Relaxed point defects in ScNi4Ge2 (P42/mnm)

Each is one defect in a periodic cell, named by the atoms that it adds and removes. Nearby atoms may have rearranged, and its site needn't be the most stable one. Unless it was free, the lattice is the bulk crystal's, which may come from another functional.

One interstitial C atom (CGe16Ni32Sc8), relaxed in r2SCAN with the lattice free:
57
Lattice="-7.1249 -7.031 0 -7.1291 7.0351 0 -0.0021 7.0331 -7.4589" pbc="T T T"
Ge -8.784 1.513 -5.561
Ni -6.555 2.381 -5.6
Sc -3.545 3.514 -5.576
Sc -10.719 3.561 -5.627
Ni -7.751 4.653 -5.615
Ge -12.745 5.504 -5.598
Ge -5.563 5.49 -5.601
Ni -2.488 6.378 -5.589
Ni -4.667 7.652 -5.595
Ge -8.65 8.574 -5.584
Ni -6.494 9.455 -5.612
Ni -7.777 11.62 -5.591
Ni -4.669 0.598 -5.519
Ni -9.585 6.412 -5.533
Ni -2.971 1.11 -3.769
Ge -12.266 2.001 -3.752
Sc -7.136 -0.013 -3.735
Ni -10.098 1.112 -3.7
Ge -5.139 1.999 -3.716
Ni -8.224 2.879 -3.745
Ni -1.097 2.877 -3.723
Ni -13.175 4.141 -3.727
Ni -6.048 4.139 -3.741
Ge -9.132 5.023 -3.735
Ge -2.005 5.021 -3.733
Ni -11.322 5.899 -3.735
Ni -4.195 5.897 -3.733
Sc -7.138 7.02 -3.734
Ni -6.553 -4.652 -1.869
Ni -7.749 -2.38 -1.853
Ge -5.56 -1.543 -1.867
Ni -2.486 -0.655 -1.879
Ni -9.583 -0.621 -1.935
Ni -11.796 0.6 -1.949
Ni -4.664 0.619 -1.874
Ge -8.648 1.541 -1.884
Ge -1.657 1.511 -1.907
Ni -6.492 2.422 -1.856
Sc -10.672 3.516 -1.893
Ni -7.775 4.587 -1.877
Ge -5.618 5.502 -1.87
Sc -3.592 3.559 -1.841
Sc -7.14 -6.95 -0.005
C -6.722 -4.653 -0.005
Ni -8.454 -4.089 -0.005
Ni -5.91 -2.973 -0.005
Ge -9.198 -1.875 -0.005
Ni -4.188 -1.117 -0.005
Ni -11.384 -1.037 -0.005
Sc -7.09 -0.019 -0.005
Ni -9.878 0.934 -0.005
Ni -2.975 1.061 -0.005
Ge -11.937 1.835 -0.005
Ge -5.125 1.983 -0.005
Ni -8.222 2.884 -0.005
Ni -6.043 4.147 -0.005
Ge -9.114 5.055 -0.005
